Relaxed structures from a DFT study of Cu on Co's site in Co (P63/mmc)

They can include metastable forms and reference structures, such as a clean host or a free molecule. Learned potentials proposed many of the starting structures, and made any amorphous part.

A periodic cell (Co95Cu, net moment 161.2 μB), relaxed in RPBE:
96
Lattice="10.0649 0 0 -5.0325 8.7165 0 0 0 12.2159" pbc="T T T"
Co 2.531 1.446 1.013
Co 7.541 1.446 1.013
Cu 0.004 1.454 1.013
Co 5.036 1.456 1.013
Co -1.253 3.647 1.013
Co 1.26 3.647 1.013
Co 3.782 3.635 1.013
Co 6.29 3.636 1.013
Co -2.514 5.811 1.013
Co 0.004 5.819 1.013
Co 2.522 5.811 1.013
Co 5.036 5.808 1.013
Co -3.758 7.986 1.013
Co -1.249 7.988 1.013
Co 1.256 7.988 1.013
Co 3.765 7.986 1.013
Co 3.781 0.727 3.049
Co 6.291 0.727 3.049
Co 2.523 2.909 3.049
Co 5.036 2.908 3.049
Co 7.549 2.909 3.05
Co -1.255 5.089 3.049
Co 1.262 5.089 3.049
Co 3.778 5.086 3.049
Co 6.293 5.086 3.049
Co -2.51 7.263 3.049
Co 2.517 7.263 3.049
Co 5.036 7.262 3.049
Co 1.266 0.725 3.064
Co 8.806 0.725 3.064
Co 0.004 2.912 3.064
Co 0.004 7.265 3.052
Co 0.004 1.454 5.115
Co 2.52 1.454 5.077
Co 5.036 1.453 5.085
Co 7.552 1.454 5.077
Co -1.255 3.633 5.077
Co 1.262 3.633 5.077
Co 3.778 3.633 5.088
Co 6.294 3.633 5.088
Co -2.512 5.813 5.085
Co 0.004 5.813 5.087
Co 2.519 5.813 5.085
Co 5.036 5.812 5.088
Co -3.771 7.991 5.077
Co -1.254 7.991 5.087
Co 1.261 7.991 5.088
Co 3.778 7.991 5.077
Co 1.265 0.726 7.121
Co 3.778 0.728 7.12
Co 6.294 0.728 7.12
Co 8.807 0.726 7.121
Co 0.004 2.91 7.121
Co 2.519 2.906 7.12
Co 5.036 2.906 7.12
Co 7.553 2.906 7.121
Co -1.255 5.086 7.121
Co 1.262 5.086 7.12
Co 3.778 5.086 7.12
Co 6.295 5.086 7.121
Co -2.513 7.265 7.121
Co 0.004 7.265 7.12
Co 2.52 7.265 7.12
Co 5.036 7.266 7.121
Co 0.004 1.454 9.127
Co 2.52 1.454 9.165
Co 5.036 1.453 9.156
Co 7.552 1.454 9.165
Co -1.255 3.633 9.164
Co 1.262 3.633 9.165
Co 3.778 3.633 9.154
Co 6.294 3.633 9.154
Co -2.512 5.813 9.156
Co 0.004 5.813 9.154
Co 2.519 5.813 9.157
Co 5.036 5.812 9.154
Co -3.771 7.991 9.165
Co -1.254 7.991 9.154
Co 1.261 7.991 9.154
Co 3.778 7.991 9.165
Co 1.266 0.725 11.177
Co 3.781 0.726 11.192
Co 6.291 0.727 11.192
Co 8.806 0.725 11.178
Co 0.003 2.912 11.178
Co 2.523 2.908 11.192
Co 5.036 2.907 11.192
Co 7.549 2.909 11.192
Co -1.255 5.089 11.192
Co 1.262 5.089 11.192
Co 3.779 5.085 11.192
Co 6.294 5.085 11.192
Co -2.51 7.263 11.192
Co 0.004 7.265 11.189
Co 2.518 7.263 11.192
Co 5.036 7.261 11.192

A periodic cell (Co95Cu, net moment 156.1 μB), relaxed in RPBE:
96
Lattice="10.0649 0 0 -5.0325 8.7165 0 0 0 12.2159" pbc="T T T"
Co 2.527 1.445 1.018
Co 7.538 1.445 1.018
Cu 0 1.453 1.018
Co 5.032 1.455 1.018
Co -1.257 3.645 1.018
Co 1.257 3.645 1.018
Co 3.778 3.634 1.018
Co 6.287 3.634 1.018
Co -2.518 5.81 1.018
Co 0 5.817 1.018
Co 2.518 5.81 1.018
Co 5.032 5.807 1.018
Co -3.762 7.985 1.018
Co -1.253 7.987 1.018
Co 1.253 7.987 1.018
Co 3.762 7.985 1.018
Co 1.263 0.723 3.071
Co 3.778 0.726 3.054
Co 6.287 0.726 3.054
Co 8.802 0.723 3.071
Co 0 2.911 3.071
Co 2.519 2.907 3.055
Co 5.032 2.907 3.055
Co 7.546 2.907 3.055
Co -1.259 5.088 3.054
Co 1.259 5.088 3.054
Co 3.775 5.084 3.055
Co 6.29 5.084 3.055
Co -2.514 7.261 3.054
Co 0 7.264 3.057
Co 2.514 7.261 3.054
Co 5.032 7.26 3.055
Co 0 1.453 5.115
Co 2.516 1.452 5.083
Co 5.032 1.452 5.09
Co 7.549 1.452 5.083
Co -1.258 3.632 5.083
Co 1.258 3.632 5.083
Co 3.774 3.632 5.093
Co 6.291 3.632 5.093
Co -2.516 5.811 5.09
Co 0 5.812 5.093
Co 2.516 5.811 5.09
Co 5.032 5.811 5.093
Co -3.774 7.99 5.083
Co -1.257 7.99 5.093
Co 1.257 7.99 5.093
Co 3.774 7.99 5.083
Co 1.261 0.725 7.126
Co 3.774 0.727 7.126
Co 6.29 0.727 7.126
Co 8.804 0.725 7.126
Co 0 2.908 7.126
Co 2.516 2.905 7.126
Co 5.032 2.905 7.126
Co 7.549 2.905 7.126
Co -1.258 5.085 7.126
Co 1.258 5.085 7.126
Co 3.774 5.085 7.126
Co 6.291 5.085 7.126
Co -2.516 7.264 7.126
Co 0 7.264 7.126
Co 2.516 7.264 7.126
Co 5.032 7.264 7.126
Co 0 1.453 9.136
Co 2.516 1.452 9.168
Co 5.032 1.452 9.161
Co 7.549 1.452 9.168
Co -1.258 3.632 9.168
Co 1.258 3.632 9.168
Co 3.774 3.632 9.159
Co 6.291 3.632 9.159
Co -2.516 5.811 9.161
Co 0 5.812 9.159
Co 2.516 5.811 9.161
Co 5.032 5.811 9.159
Co -3.774 7.99 9.168
Co -1.257 7.99 9.159
Co 1.257 7.99 9.159
Co 3.774 7.99 9.168
Co 1.263 0.723 11.181
Co 3.778 0.726 11.197
Co 6.287 0.726 11.197
Co 8.802 0.723 11.181
Co 0 2.911 11.181
Co 2.519 2.907 11.197
Co 5.032 2.907 11.197
Co 7.546 2.907 11.197
Co -1.259 5.088 11.197
Co 1.259 5.088 11.197
Co 3.775 5.084 11.197
Co 6.29 5.084 11.197
Co -2.514 7.261 11.197
Co 0 7.264 11.195
Co 2.514 7.261 11.197
Co 5.032 7.26 11.197

A periodic cell (Co95Cu, net moment 149.6 μB), relaxed in PBEsol:
96
Lattice="9.825 0 0 -4.9125 8.5087 0 0 0 11.9028" pbc="T T T"
Cu 0 1.418 0.992
Co 2.465 1.412 0.992
Co 4.912 1.419 0.992
Co 7.36 1.412 0.992
Co 3.687 3.547 0.992
Co 6.138 3.547 0.992
Co -1.227 3.556 0.992
Co 1.227 3.556 0.992
Co -2.457 5.672 0.992
Co 0 5.678 0.992
Co 2.457 5.672 0.992
Co 4.912 5.669 0.992
Co -3.675 7.795 0.992
Co -1.224 7.797 0.992
Co 1.224 7.797 0.992
Co 3.675 7.795 0.992
Co 1.233 0.706 2.993
Co 3.687 0.709 2.976
Co 6.138 0.709 2.976
Co 8.592 0.706 2.993
Co 0 2.841 2.993
Co 2.458 2.837 2.975
Co 4.912 2.837 2.977
Co 7.367 2.837 2.975
Co -1.229 4.966 2.976
Co 1.229 4.966 2.976
Co 3.685 4.963 2.977
Co 6.14 4.963 2.977
Co -2.454 7.088 2.976
Co 0 7.091 2.977
Co 2.454 7.088 2.976
Co 4.912 7.088 2.975
Co 0 1.418 4.974
Co 2.457 1.417 4.956
Co 4.912 1.418 4.96
Co 7.368 1.417 4.956
Co -1.228 3.546 4.956
Co 1.228 3.546 4.956
Co 3.684 3.545 4.961
Co 6.141 3.545 4.961
Co -2.456 5.673 4.96
Co 0 5.674 4.961
Co 2.456 5.673 4.96
Co 4.912 5.673 4.961
Co -3.683 7.8 4.956
Co -1.227 7.799 4.961
Co 1.227 7.799 4.961
Co 3.683 7.8 4.956
Co 1.23 0.708 6.943
Co 3.684 0.709 6.943
Co 6.141 0.709 6.943
Co 8.595 0.708 6.943
Co 0 2.838 6.943
Co 2.456 2.836 6.943
Co 4.912 2.836 6.943
Co 7.369 2.836 6.943
Co -1.228 4.964 6.943
Co 1.228 4.964 6.943
Co 3.684 4.963 6.943
Co 6.141 4.963 6.943
Co -2.456 7.091 6.943
Co 0 7.091 6.943
Co 2.456 7.091 6.943
Co 4.912 7.091 6.943
Co 0 1.418 8.912
Co 2.457 1.417 8.931
Co 4.912 1.418 8.926
Co 7.368 1.417 8.931
Co -1.228 3.546 8.931
Co 1.228 3.546 8.931
Co 3.684 3.545 8.925
Co 6.141 3.545 8.925
Co -2.456 5.673 8.926
Co 0 5.674 8.926
Co 2.456 5.673 8.926
Co 4.912 5.673 8.925
Co -3.683 7.8 8.931
Co -1.227 7.799 8.926
Co 1.227 7.799 8.926
Co 3.683 7.8 8.931
Co 1.233 0.706 10.894
Co 3.687 0.709 10.91
Co 6.138 0.709 10.91
Co 8.592 0.706 10.894
Co 0 2.841 10.894
Co 2.458 2.837 10.911
Co 4.912 2.837 10.91
Co 7.367 2.837 10.911
Co -1.229 4.966 10.91
Co 1.229 4.966 10.91
Co 3.685 4.963 10.91
Co 6.14 4.963 10.91
Co -2.454 7.088 10.91
Co 0 7.091 10.909
Co 2.454 7.088 10.91
Co 4.912 7.088 10.911
